Relaxed structures from a DFT study of an O vacancy holding one H in amorphous In-Ga-Zn oxide (In:Ga:Zn = 4:1:1)

They can include metastable forms and reference structures, such as a clean host or a free molecule. Learned potentials proposed many of the starting structures, and made any amorphous part.

A periodic cell (Ga12HIn48O101Zn12, charge +1), relaxed in HSE06:
174
Lattice="13.1555 0 0 0 13.1555 0 0 0 13.1555" pbc="T T T"
O 1.207 0.389 0.136
O 4.914 6.629 0.091
O 5.081 3.27 0.236
O 9.749 10.988 0.435
In 8.874 3.667 0.46
In 7.04 6.981 0.55
In 6.165 1.562 0.749
Ga 11.508 1.438 0.83
O 2.414 5.594 0.76
In 3.155 0.517 0.941
In 3.023 7.606 0.895
O 9.699 1.72 0.954
O 12.066 5.14 1.13
O 0.907 8.069 1.139
O 2.642 11.571 1.067
O 11.673 12.793 1.128
In 10.498 6.582 1.157
In 4.484 4.859 1.282
O 5.515 10.925 1.357
O 7.635 0.079 1.462
O 8.863 7.927 1.531
In 0.446 11.941 1.514
O 7.45 2.98 1.841
In 0.596 6.053 1.918
O 9.717 4.676 2.115
O 6.426 5.795 2.115
O 4.955 0.545 2.293
O 2.615 2.03 2.253
O 12.046 2.386 2.343
In 10.416 11.443 2.355
In 3.846 10.45 2.463
O 12.266 10.595 2.639
Ga 11.578 4.154 2.657
O 3.786 8.354 2.661
In 8.679 1.45 2.832
In 6.496 12.059 2.791
O 11.805 7.201 2.872
In 13.15 8.819 3.143
O 0.593 4.383 3.24
O 3.948 5.315 3.244
O 8.535 10.87 3.244
O 0.526 0.01 3.329
In 0.836 2.243 3.271
In 7.833 4.755 3.267
O 1.864 10.212 3.397
In 5.248 7.008 3.539
O 6.444 8.721 3.458
In 8.492 8.667 3.47
O 10.182 0.001 3.707
O 1.506 7.03 3.703
In 3.913 1.659 3.822
O 5.125 11.047 4.141
O 7.401 0.301 4.21
O 8.734 6.513 4.21
O 8.442 3.009 4.413
O 11.18 4.609 4.448
O 5.439 2.829 4.499
In 2.212 5.098 4.465
In 10.816 6.797 4.671
In 2.568 8.629 4.73
In 1.546 11.894 4.707
In 11.903 0.354 4.808
O 6.359 5.588 4.792
O 10.163 8.818 4.764
Zn 8.779 12.153 4.763
O 3.157 0.076 4.934
O 2.382 2.848 4.934
O 12.949 2.092 5.13
Ga 5.962 9.551 5.201
O 0.096 8.755 5.32
O 4.672 8.137 5.395
Ga 5.195 4.334 5.527
In 6.985 1.88 5.629
Zn 9.531 4.043 5.599
O 7.496 8.534 5.795
O 2.821 10.565 5.841
O 12.911 11.908 5.774
Ga 7.448 6.658 5.907
In 12.467 3.952 6.076
O 3.772 5.352 6.053
In 4.439 12.108 6.097
O 1.028 5.241 6.267
Zn 12.613 10.113 6.526
O 8.836 11.352 6.461
Ga 1.862 2.085 6.563
O 11.573 6.408 6.6
O 2.443 7.811 6.623
In 9.276 9.262 6.593
O 8.528 5.382 6.664
O 5.978 10.827 6.676
O 11.084 0.411 6.834
O 5.625 0.606 6.827
In 0.416 7.225 6.757
O 6.107 3.563 6.963
Ga 4.228 7.07 6.979
O 8.267 1.171 7.08
O 10.666 3.639 7.111
O 1.519 0.467 7.386
O 6.163 6.686 7.423
O 0.539 3.028 7.562
Ga 2.538 10.25 7.622
Zn 10.445 11.818 7.579
In 7.367 12.489 7.587
Zn 12.857 13.117 7.581
Zn 9.984 1.885 7.686
O 3.247 2.805 7.667
O 11.006 9.891 7.658
In 2.484 4.751 7.885
O 0.78 10.287 8.013
In 10.089 5.748 8.054
O 3.536 11.849 8.138
O 9.017 7.899 8.183
In 5.136 2.08 8.282
In 6.904 4.821 8.495
O 3.649 6.305 8.612
O 3.639 9.187 8.639
O 0.673 7.229 8.813
Zn 7.157 7.806 8.944
O 9.061 11.938 9.136
In 4.992 10.696 9.213
O 11.94 12.328 9.162
In 2.454 0.247 9.265
O 8.796 4.745 9.295
Ga 0.368 3.068 9.38
O 6.404 12.275 9.404
In 10.546 8.741 9.505
O 6.702 9.576 9.509
O 6.41 3.033 9.633
O 9.88 1.598 9.664
O 1.417 4.582 9.731
O 10.946 6.714 9.705
In 2.458 7.821 9.766
O 12.017 3.935 9.939
In 0.169 10.768 9.921
O 4.164 1.224 9.958
Ga 10.388 13.011 9.96
In 12.775 5.922 10.065
O 0.87 1.511 10.169
O 6.706 6.263 10.194
Ga 7.915 10.819 10.202
Zn 7.979 2.3 10.527
O 1.654 12.042 10.57
O 9.174 9.576 10.795
O 11.957 9.565 10.775
In 4.772 6.503 10.946
Zn 10.868 2.817 10.984
Zn 8.519 5.375 11.04
O 3.917 4.633 11.145
O 1.557 9.272 11.073
Zn 5.712 13.05 11.134
O 4.485 11.203 11.275
In 4.121 2.631 11.587
O 9.154 3.439 11.643
O 10.395 12.799 11.736
O 0.608 6.52 11.764
O 7.322 11.509 11.841
In 1.99 4.943 11.881
O 7.243 1.129 11.984
Ga 0.75 1.635 12.044
H 3.725 8.719 11.995
In 2.434 10.935 12.132
O 2.077 2.904 12.274
O 12.141 2.094 12.385
In 13.053 8.574 12.391
O 4.567 0.765 12.602
In 5.803 10.255 12.624
Zn 11.504 11.491 12.614
O 7.141 8.716 12.676
In 9.241 9.125 12.822
O 3.715 9.193 12.849
In 8.63 12.852 12.821
O 8.577 5.778 12.909
O 11.061 8.028 12.947
O 0.119 10.738 12.915

A periodic cell (Ga12HIn48O101Zn12, charge +1), relaxed in r2SCAN:
174
Lattice="13.1555 0 0 0 13.1555 0 0 0 13.1555" pbc="T T T"
O 1.196 0.353 0.105
O 4.94 6.676 0.065
O 3.651 9.53 0.11
O 5.1 3.258 0.2
O 9.733 11.034 0.446
In 8.924 3.68 0.474
In 7.083 6.954 0.504
O 2.444 5.61 0.709
In 3.051 7.672 0.745
Ga 11.543 1.464 0.85
In 6.206 1.576 0.753
In 3.173 0.631 0.854
O 9.721 1.707 0.933
O 12.068 5.139 1.119
O 0.896 8.055 1.113
In 10.471 6.577 1.183
O 2.593 11.745 1.218
O 11.682 12.814 1.162
In 4.473 4.855 1.252
O 5.585 11.018 1.348
O 7.657 0.103 1.485
O 8.822 7.954 1.547
In 0.438 11.963 1.61
O 7.474 3.002 1.849
In 0.628 6.051 1.876
O 6.425 5.783 2.087
O 2.598 2.089 2.22
O 9.726 4.678 2.164
O 4.963 0.618 2.291
In 3.84 10.379 2.281
O 12.011 2.389 2.399
In 10.372 11.457 2.393
Ga 11.613 4.194 2.696
O 3.745 8.28 2.68
O 12.22 10.614 2.675
In 6.47 12.11 2.836
In 8.71 1.468 2.85
O 11.742 7.21 2.878
In 13.108 8.813 3.139
O 0.546 4.39 3.228
O 3.933 5.266 3.232
In 0.825 2.247 3.289
In 7.825 4.766 3.291
O 1.772 10.174 3.341
O 8.49 10.884 3.277
O 0.485 0.036 3.394
In 5.227 6.968 3.537
O 6.401 8.71 3.461
In 8.457 8.668 3.506
O 10.158 0.01 3.749
O 1.441 7.019 3.718
In 3.901 1.701 3.808
O 5.086 11.044 4.134
O 7.4 0.325 4.251
O 8.722 6.528 4.258
O 8.449 3.011 4.432
O 11.179 4.647 4.49
In 2.195 5.103 4.462
O 5.416 2.864 4.563
In 2.604 8.595 4.615
In 10.831 6.866 4.743
In 1.524 11.858 4.705
O 6.332 5.577 4.815
O 10.103 8.869 4.819
Zn 8.753 12.147 4.796
In 11.891 0.348 4.852
O 2.354 2.877 4.902
O 3.077 0.155 4.984
O 12.968 2.081 5.193
Ga 5.902 9.539 5.179
O 12.988 8.666 5.312
O 4.628 8.122 5.425
In 6.981 1.921 5.648
Zn 9.527 4.074 5.597
Ga 5.145 4.365 5.607
O 7.434 8.53 5.839
O 2.821 10.528 5.751
O 12.883 11.863 5.809
Ga 7.409 6.643 5.949
In 12.464 3.968 6.1
O 3.72 5.414 6.072
In 4.382 12.105 6.062
O 0.989 5.291 6.25
Ga 1.854 2.008 6.505
Zn 12.531 10.073 6.531
O 8.799 11.376 6.507
O 2.324 7.981 6.624
O 8.469 5.339 6.693
O 11.504 6.38 6.715
In 9.202 9.255 6.664
O 5.904 10.788 6.699
O 5.636 0.568 6.812
In 0.339 7.244 6.783
O 11.067 0.391 6.888
O 6.064 3.585 7.054
O 10.652 3.631 7.126
Ga 4.179 7.213 7.11
O 8.242 1.283 7.166
O 1.499 0.42 7.395
O 0.612 3.06 7.546
O 6.112 6.695 7.467
Ga 2.531 9.941 7.478
O 3.258 2.759 7.575
Zn 10.441 11.785 7.617
In 7.404 12.573 7.63
Zn 12.853 13.062 7.604
Zn 10.002 1.897 7.719
O 10.949 9.861 7.719
In 2.432 4.684 7.836
O 0.79 10.141 7.979
In 10.016 5.614 8.098
O 3.47 11.668 8.088
O 9.049 7.78 8.212
In 5.105 2.038 8.266
O 3.8 8.936 8.46
In 6.762 4.838 8.641
O 3.526 6.264 8.619
In 5.144 10.581 8.839
O 0.543 7.183 8.856
Zn 7.166 7.767 8.953
O 9.049 12.006 9.168
O 11.965 12.25 9.184
In 2.468 0.084 9.252
O 8.687 4.548 9.344
O 6.925 9.619 9.271
Ga 0.384 3 9.358
O 6.351 12.277 9.396
In 10.494 8.623 9.561
O 9.941 1.603 9.682
O 6.237 3.003 9.814
O 1.409 4.518 9.757
In 2.378 7.713 9.808
O 4.149 1.131 9.908
O 11.989 3.857 9.852
In 0.205 10.665 9.892
O 10.69 6.487 9.991
Ga 10.434 13.009 9.975
O 0.839 1.416 10.128
In 12.691 5.835 10.099
O 6.671 6.333 10.21
Ga 7.937 10.844 10.224
Zn 8.069 2.511 10.49
O 12.039 9.35 10.687
O 1.674 11.945 10.65
O 9.248 9.678 10.846
H 3.99 9.711 10.948
Zn 10.976 2.708 11.021
Zn 9.065 5.431 11.021
In 4.76 6.573 10.988
O 4.472 10.554 10.97
Zn 5.959 0.046 11.071
O 3.956 4.669 11.141
O 1.588 9.199 11.113
In 4.319 2.649 11.447
O 9.343 3.491 11.671
O 0.612 6.452 11.747
O 7.22 11.56 11.827
O 10.45 12.822 11.756
In 2.01 4.843 11.866
O 7.376 1.232 11.953
Ga 0.81 1.586 11.996
O 2.212 2.787 12.218
In 2.227 10.869 12.348
O 12.227 2.121 12.419
In 13.027 8.479 12.391
O 4.693 0.698 12.531
O 7.151 8.696 12.597
In 5.752 10.188 12.669
Zn 11.532 11.545 12.678
In 8.656 12.88 12.835
O 8.712 5.815 12.901
In 9.237 9.148 12.863
O 11.038 8.033 12.967
O 0.09 10.692 12.969

A periodic cell (Ga12HIn48O101Zn12, charge +1), relaxed in HSE06:
174
Lattice="13.1555 0 0 0 13.1555 0 0 0 13.1555" pbc="T T T"
O 4.954 6.674 0.049
O 1.228 0.328 0.089
O 3.643 9.541 0.095
O 5.029 3.232 0.244
In 8.93 3.689 0.47
In 7.095 6.949 0.491
O 9.717 11.027 0.469
O 2.455 5.643 0.692
In 3.055 7.688 0.726
In 6.189 1.585 0.756
In 3.175 0.57 0.908
Ga 11.526 1.468 0.863
O 9.718 1.739 0.972
O 0.898 8.051 1.107
In 4.477 4.882 1.237
O 12.086 5.184 1.156
In 10.488 6.601 1.207
O 11.673 12.819 1.172
O 5.568 11.028 1.341
O 2.565 11.71 1.25
O 7.644 0.111 1.48
O 8.83 7.95 1.547
In 0.417 11.968 1.618
O 7.469 3.013 1.82
In 0.662 6.059 1.885
O 9.734 4.69 2.146
O 6.433 5.792 2.071
O 4.963 0.616 2.297
O 2.573 2.016 2.259
In 3.846 10.367 2.287
O 12.045 2.419 2.366
In 10.37 11.458 2.405
Ga 11.624 4.206 2.695
O 3.75 8.281 2.659
O 12.212 10.612 2.674
In 8.689 1.476 2.846
In 6.46 12.115 2.828
O 11.731 7.247 2.9
O 0.593 4.388 3.22
O 3.93 5.28 3.208
In 13.106 8.82 3.154
In 0.813 2.24 3.311
In 7.835 4.78 3.267
O 8.495 10.883 3.278
O 0.478 0.017 3.409
O 1.771 10.151 3.37
In 5.227 6.966 3.519
O 6.407 8.693 3.46
In 8.455 8.666 3.497
O 1.453 7.014 3.724
O 10.163 0.008 3.754
In 3.89 1.681 3.825
O 5.096 11.033 4.117
O 7.394 0.335 4.233
O 8.724 6.53 4.227
O 8.433 3.025 4.412
O 11.199 4.661 4.481
In 2.204 5.094 4.458
O 5.393 2.84 4.577
In 2.606 8.59 4.615
In 10.819 6.872 4.742
In 1.534 11.848 4.704
O 6.336 5.574 4.787
O 10.078 8.86 4.827
Zn 8.741 12.155 4.794
In 11.889 0.328 4.867
O 2.336 2.841 4.931
O 3.102 0.115 4.974
O 12.896 2.092 5.157
Ga 5.897 9.53 5.17
O 13.004 8.668 5.324
O 4.625 8.109 5.399
In 6.976 1.919 5.641
Zn 9.539 4.075 5.578
Ga 5.164 4.363 5.596
O 7.432 8.529 5.83
O 2.826 10.531 5.76
O 12.907 11.869 5.819
Ga 7.406 6.644 5.923
O 3.724 5.397 6.04
In 12.468 3.95 6.096
In 4.389 12.098 6.077
O 0.991 5.274 6.251
Zn 12.542 10.073 6.543
O 8.771 11.385 6.513
Ga 1.892 2.02 6.561
O 2.339 7.975 6.609
O 8.5 5.368 6.652
O 11.514 6.406 6.697
In 9.187 9.271 6.658
O 5.88 10.768 6.689
O 5.642 0.576 6.832
In 0.361 7.233 6.77
O 11.084 0.375 6.9
O 6.081 3.594 7.035
O 8.265 1.269 7.119
O 10.66 3.641 7.113
Ga 4.184 7.182 7.069
O 1.522 0.435 7.433
O 6.119 6.681 7.431
O 0.608 3.042 7.549
Ga 2.536 9.95 7.48
O 3.279 2.791 7.606
Zn 10.424 11.79 7.623
In 7.412 12.599 7.649
Zn 12.871 13.047 7.619
Zn 10.016 1.898 7.712
O 10.936 9.874 7.708
In 2.437 4.704 7.832
O 0.8 10.152 7.991
In 10.02 5.674 8.062
O 3.487 11.679 8.097
O 9.049 7.812 8.207
In 5.122 2.058 8.279
O 3.78 8.956 8.476
In 6.789 4.834 8.63
O 3.543 6.264 8.579
O 0.594 7.175 8.839
In 5.15 10.577 8.836
Zn 7.152 7.764 8.93
O 9.048 12.005 9.18
O 11.975 12.249 9.213
In 2.49 0.071 9.28
O 8.718 4.649 9.319
O 6.928 9.624 9.257
Ga 0.419 3.001 9.369
O 6.346 12.283 9.387
In 10.494 8.643 9.554
O 9.947 1.591 9.68
O 6.333 2.989 9.732
O 1.428 4.532 9.736
In 2.418 7.729 9.803
O 4.149 1.166 9.928
O 12.036 3.855 9.884
O 10.736 6.52 9.944
In 0.215 10.651 9.899
Ga 10.437 13.001 9.988
In 12.711 5.845 10.063
O 0.883 1.426 10.153
O 6.609 6.334 10.172
Ga 7.938 10.829 10.223
Zn 8.067 2.465 10.514
O 1.697 11.912 10.649
O 12.039 9.352 10.682
O 9.24 9.66 10.854
Zn 10.975 2.72 11.011
Zn 9.096 5.434 11.018
In 4.725 6.535 10.979
H 3.99 9.731 10.958
O 4.519 10.539 10.964
Zn 5.932 0.055 11.065
O 1.567 9.186 11.13
O 3.944 4.624 11.156
In 4.181 2.611 11.531
O 9.327 3.483 11.666
O 0.55 6.425 11.76
O 7.211 11.546 11.818
O 10.399 12.804 11.765
In 1.997 4.89 11.852
O 7.346 1.21 11.977
Ga 0.793 1.585 12.02
O 2.129 2.846 12.247
O 12.202 2.076 12.416
In 13.015 8.462 12.386
In 2.18 10.852 12.373
O 4.651 0.695 12.555
O 7.156 8.711 12.636
In 5.749 10.185 12.674
Zn 11.508 11.551 12.697
In 8.615 12.844 12.836
O 8.713 5.814 12.889
In 9.238 9.148 12.872
O 11.034 8.042 12.978
O 0.072 10.697 12.981

A periodic cell (Ga12HIn48O101Zn12, charge +1), relaxed in r2SCAN:
174
Lattice="13.1555 0 0 0 13.1555 0 0 0 13.1555" pbc="T T T"
O 3.683 9.78 0.032
O 1.272 0.286 0.114
O 5.077 3.36 0.2
In 3.022 7.792 0.305
In 8.877 3.739 0.447
In 7.024 6.989 0.381
O 9.672 11.05 0.511
O 2.479 5.694 0.646
In 6.134 1.63 0.775
Ga 11.469 1.46 0.857
O 9.662 1.754 0.945
In 3.169 0.45 1.082
O 12.099 5.21 1.143
In 10.498 6.635 1.135
O 0.904 8.084 1.117
O 11.658 12.811 1.13
In 4.401 4.942 1.264
O 5.578 11.014 1.431
In 0.442 11.936 1.383
O 7.582 0.156 1.522
O 8.818 7.963 1.498
O 7.431 3.068 1.824
In 0.705 6.094 1.908
O 6.299 5.876 1.972
O 2.5 11.869 2.013
O 9.7 4.756 2.114
O 2.612 2.116 2.247
O 3.879 8.135 2.204
O 12.004 2.44 2.337
In 3.825 10.231 2.292
O 4.989 0.671 2.386
In 10.459 11.431 2.42
O 12.352 10.56 2.525
Ga 11.59 4.223 2.639
In 8.682 1.484 2.846
O 11.824 7.258 2.881
In 6.39 12.162 2.895
In 0.808 2.25 3.232
O 0.614 4.416 3.221
In 7.727 4.796 3.204
In 0.107 8.798 3.168
O 0.398 0.081 3.286
O 3.937 5.218 3.319
O 8.563 10.884 3.279
In 8.435 8.721 3.436
In 5.104 7.056 3.485
O 6.38 8.742 3.513
O 1.932 9.929 3.554
O 10.188 0.027 3.723
In 3.886 1.764 3.861
O 1.533 7.048 3.893
O 8.663 6.553 4.162
O 5.047 11.036 4.211
O 7.405 0.322 4.264
O 8.423 3.05 4.364
O 11.192 4.632 4.434
In 1.628 11.885 4.411
O 5.451 2.928 4.475
In 2.207 5.096 4.524
In 10.757 6.803 4.62
O 6.301 5.643 4.731
In 11.956 0.329 4.821
O 10.129 8.829 4.758
Zn 8.797 12.175 4.771
O 3.084 0.175 4.981
O 2.423 2.921 5.028
O 12.992 2.1 5.119
In 2.45 8.674 5.151
Ga 5.885 9.551 5.222
O 4.534 8.138 5.374
Zn 9.564 4.004 5.536
Ga 5.155 4.41 5.538
O 0.14 8.769 5.47
In 6.976 1.947 5.617
O 13.008 11.849 5.638
Ga 7.463 6.653 5.826
O 7.431 8.54 5.878
In 12.495 3.907 6.065
O 2.704 10.652 6.05
In 4.404 12.157 6.071
O 1.047 5.202 6.334
O 3.815 5.453 6.29
O 8.83 11.367 6.465
Ga 1.883 2.036 6.597
O 8.53 5.339 6.592
O 11.487 6.385 6.57
In 9.264 9.274 6.601
Zn 12.624 10.178 6.587
In 0.302 7.118 6.728
O 5.913 10.823 6.741
O 5.65 0.639 6.809
O 11.183 0.346 6.883
O 6.087 3.549 6.934
O 8.333 1.244 7.031
O 10.685 3.611 7.063
O 2.4 7.766 7.091
Ga 4.404 7.237 7.193
O 6.261 6.567 7.417
O 1.571 0.435 7.471
O 0.527 2.951 7.562
Zn 10.449 11.825 7.605
In 7.42 12.58 7.564
Zn 12.963 12.863 7.587
Zn 10.058 1.872 7.68
O 10.999 9.912 7.687
O 3.232 2.782 7.789
Ga 2.333 10.748 7.85
In 2.566 4.775 7.975
In 10.093 5.692 8.013
H 4.868 8.63 7.961
O 9.142 7.817 8.148
O 0.555 10.852 8.163
O 3.688 12.013 8.185
In 5.154 2.079 8.311
In 7.062 4.742 8.384
O 0.315 7.057 8.79
Zn 7.243 7.766 8.824
In 5.187 10.559 8.893
O 3.713 6.419 9.006
O 9.093 11.998 9.101
O 8.908 4.534 9.232
O 3.036 9.686 9.239
O 11.889 12.497 9.347
In 2.508 0.286 9.358
Ga 0.383 3.002 9.36
In 2.119 7.837 9.382
O 6.949 9.551 9.389
O 6.501 12.245 9.358
In 10.629 8.648 9.524
O 6.395 3.109 9.644
O 9.794 1.666 9.651
O 1.357 4.584 9.72
O 11.982 3.787 9.904
O 4.271 1.178 10.041
O 10.648 6.537 9.967
Ga 10.28 13.102 10.01
O 6.92 6.236 10.098
O 0.941 1.493 10.235
In 12.562 5.783 10.175
Ga 7.993 10.863 10.192
In 13.057 11.045 10.25
O 12.471 9.082 10.412
Zn 7.979 2.391 10.529
O 1.741 11.941 10.614
In 5.018 6.026 10.761
O 9.464 9.797 10.81
Zn 8.918 5.442 10.928
Zn 10.876 2.709 11.024
O 3.77 4.475 11.021
O 4.782 11.114 11.011
Zn 5.736 13.029 11.055
In 2.861 10.4 11.367
O 2.055 8.376 11.49
O 9.224 3.471 11.647
In 4.069 2.532 11.683
O 7.391 11.508 11.85
O 10.305 12.949 11.796
In 1.878 4.861 11.885
O 0.333 6.258 11.92
O 7.18 1.191 11.96
Ga 0.762 1.578 12.104
O 12.161 2.064 12.412
O 2.051 2.863 12.395
In 13.04 8.44 12.389
O 7.15 8.759 12.555
O 13.027 10.721 12.58
O 4.558 0.688 12.696
In 5.803 10.321 12.688
Zn 11.323 11.585 12.678
O 8.654 5.838 12.828
O 4.925 6.659 12.78
In 9.213 9.201 12.823
O 11.018 8.076 12.889
In 8.546 12.929 12.883

A periodic cell (Ga12HIn48O101Zn12, charge +1), relaxed in HSE06:
174
Lattice="13.1555 0 0 0 13.1555 0 0 0 13.1555" pbc="T T T"
O 3.712 9.759 0.008
O 1.256 0.304 0.117
O 5.039 3.356 0.219
In 3.026 7.8 0.299
In 8.881 3.751 0.445
In 7.025 6.987 0.378
O 9.671 11.041 0.523
O 2.49 5.713 0.631
Ga 11.457 1.465 0.849
In 6.118 1.646 0.772
O 9.661 1.779 0.979
In 3.149 0.448 1.086
O 0.908 8.079 1.109
O 11.658 12.819 1.14
O 12.136 5.27 1.185
In 10.542 6.675 1.187
In 4.408 4.965 1.251
O 5.569 11.023 1.434
In 0.438 11.951 1.388
O 7.565 0.171 1.518
O 8.839 7.951 1.502
O 7.43 3.086 1.808
In 0.758 6.1 1.933
O 6.296 5.887 1.966
O 2.496 11.841 1.951
O 9.718 4.776 2.086
O 3.887 8.15 2.193
O 2.582 2.075 2.276
O 12.042 2.478 2.279
In 3.821 10.232 2.279
O 4.974 0.692 2.378
In 10.475 11.432 2.421
O 12.363 10.563 2.517
Ga 11.6 4.236 2.632
In 8.668 1.488 2.844
O 11.811 7.309 2.919
In 6.339 12.204 2.886
In 0.786 2.246 3.245
O 0.657 4.419 3.225
In 7.736 4.808 3.183
In 0.122 8.808 3.164
O 0.405 0.064 3.31
O 3.923 5.239 3.293
O 8.62 10.856 3.281
In 8.446 8.715 3.427
In 5.099 7.058 3.476
O 6.401 8.714 3.527
O 1.935 9.94 3.57
O 10.192 0.021 3.727
In 3.859 1.749 3.873
O 1.542 7.048 3.892
O 7.399 0.321 4.246
O 8.666 6.539 4.151
O 5.072 11.03 4.21
O 8.406 3.055 4.351
O 11.201 4.651 4.421
In 1.619 11.878 4.439
O 5.41 2.899 4.51
In 2.219 5.085 4.531
In 10.752 6.806 4.635
O 6.302 5.63 4.711
In 11.947 0.31 4.837
O 10.096 8.802 4.787
Zn 8.785 12.16 4.755
O 3.116 0.122 4.955
O 2.383 2.879 5.045
O 12.881 2.123 5.06
In 2.449 8.676 5.157
Ga 5.887 9.54 5.22
O 4.527 8.137 5.353
Zn 9.565 4.014 5.518
Ga 5.178 4.405 5.55
O 0.161 8.76 5.489
In 6.969 1.935 5.61
O 13.012 11.849 5.657
Ga 7.459 6.648 5.807
O 7.415 8.53 5.898
In 12.486 3.896 6.063
O 2.706 10.644 6.064
In 4.413 12.141 6.08
O 1.047 5.184 6.333
O 3.817 5.436 6.273
O 8.806 11.369 6.468
O 8.543 5.357 6.578
O 11.499 6.387 6.567
In 9.242 9.28 6.607
Zn 12.635 10.17 6.604
Ga 1.915 2.059 6.656
In 0.315 7.101 6.722
O 5.897 10.812 6.748
O 5.65 0.638 6.822
O 11.195 0.324 6.902
O 6.11 3.54 6.93
O 8.337 1.226 6.999
O 10.678 3.611 7.046
O 2.422 7.735 7.074
Ga 4.412 7.234 7.169
O 6.254 6.535 7.392
O 1.595 0.449 7.499
O 0.503 2.922 7.556
Zn 10.432 11.817 7.612
In 7.426 12.591 7.573
Zn 12.978 12.862 7.611
Zn 10.06 1.864 7.67
O 10.989 9.911 7.68
O 3.255 2.829 7.795
Ga 2.344 10.75 7.861
In 2.578 4.81 7.971
In 10.086 5.726 7.997
H 4.888 8.606 7.952
O 9.128 7.841 8.152
O 0.569 10.857 8.178
O 3.69 12.014 8.195
In 5.156 2.082 8.313
In 7.073 4.736 8.371
O 0.365 7.059 8.776
Zn 7.217 7.769 8.8
In 5.199 10.583 8.898
O 3.717 6.413 9.015
O 9.094 11.985 9.12
O 8.914 4.576 9.218
O 3.068 9.677 9.225
In 2.513 0.268 9.387
Ga 0.404 3.005 9.358
In 2.152 7.839 9.373
O 6.928 9.552 9.404
O 6.503 12.259 9.352
O 11.896 12.483 9.386
In 10.628 8.658 9.517
O 9.797 1.649 9.645
O 6.424 3.093 9.61
O 1.378 4.583 9.697
O 12.019 3.799 9.922
O 10.696 6.562 9.904
O 4.252 1.207 10.046
Ga 10.283 13.092 10.025
In 12.584 5.797 10.142
O 6.885 6.226 10.07
O 0.962 1.501 10.243
Ga 7.998 10.842 10.201
In 13.068 11.035 10.265
O 12.461 9.086 10.416
Zn 7.969 2.36 10.545
O 1.76 11.909 10.613
In 5.01 6.016 10.763
O 9.45 9.762 10.819
Zn 8.856 5.423 10.927
Zn 10.865 2.732 10.997
O 4.793 11.122 11.019
O 3.766 4.478 11.054
Zn 5.724 13.038 11.053
In 2.889 10.382 11.355
O 2.066 8.383 11.476
O 9.205 3.457 11.649
In 4.02 2.535 11.708
O 7.389 11.493 11.849
O 10.263 12.943 11.81
In 1.87 4.877 11.879
O 0.342 6.267 11.884
O 7.157 1.171 11.974
Ga 0.741 1.591 12.108
O 12.135 2.046 12.394
O 2.014 2.89 12.394
In 13.038 8.44 12.383
O 7.159 8.773 12.609
O 13.009 10.727 12.566
O 4.527 0.712 12.708
In 5.809 10.322 12.697
Zn 11.311 11.597 12.692
O 8.597 5.816 12.809
O 4.934 6.66 12.769
In 9.223 9.195 12.837
O 11.026 8.078 12.905
In 8.516 12.905 12.89
